Trigonal Sn2As2STe4 from first principles

Sn2As2STe4 was derived from Sn2Sb2STe4 (P-3m1; itself a constructed crystal) by replacing Sb by As.

Method
The geometry is from r2SCAN+rVV10 (our DFT code, 500 eV cutoff) under symmetry constraints. Single-point runs followed with the hybrid HSE06 (our DFT code). Values from rVV10 (our DFT code) follow a separate relaxation.

Computing times, on virtual CPUs of a shared AMD EPYC server
Method | k-points | One run
r2SCAN+rVV10 (our DFT code) | 8×8×2 | 89 s on 1 CPU
rVV10 (our DFT code) | 8×8×2 | 40 s on 1 CPU
r2SCAN-L (VASP) | 8×8×2 | not given
LAK (VASP) | 8×8×2 | not given
HSE06 (our DFT code) | 8×8×2 | 1.7 min on 6 CPUs
One run is the wall time to compute the 9-atom cell from scratch, at fixed geometry with those k-points, plus any analysis of its bands, orbitals and charges, which differs between methods.

Spin-orbit coupling is left out of the properties listed below, though the crystal holds Te. The formation energy's elemental references include the S8 molecule.

Structure
data_Sn2As2STe4
_symmetry_space_group_name_H-M 'P-3m1'
_symmetry_Int_Tables_number 164
_cell_length_a 4.147
_cell_length_b 4.147
_cell_length_c 16.917
_cell_angle_alpha 90
_cell_angle_beta 90
_cell_angle_gamma 120
loop_
_atom_site_label
_atom_site_fract_x
_atom_site_fract_y
_atom_site_fract_z
S1 0 0 0
Sn1 0.3333 0.6667 0.0969
As1 0 0 0.3212
Te1 0.3333 0.6667 0.411
Te2 0.6667 0.3333 0.2124

Properties
Property | r2SCAN+rVV10 | HSE06 | rVV10
Band gap (eV) | 0.37 | 0.49 | 0.19
Formation energy (eV/atom) | −0.150 | n/a | −0.184
Volume per atom (Å³) | 28.00 | n/a | 29.53
Bulk modulus (GPa) | n/a | n/a | 41
Harmonic-mean electron mass (m_e) | 0.129 | 0.123 | n/a
Harmonic-mean hole mass (m_e) | 0.11 | 0.12 | n/a

In r2SCAN+rVV10 the conduction edge is mainly As p and Sn p.

Stability
At 0 K, r2SCAN+rVV10 finds it unstable, with imaginary vibration at the zone centre (down to 49i cm⁻¹), though local-orbital LDA in the program CP2K finds no imaginary vibration at the zone centre.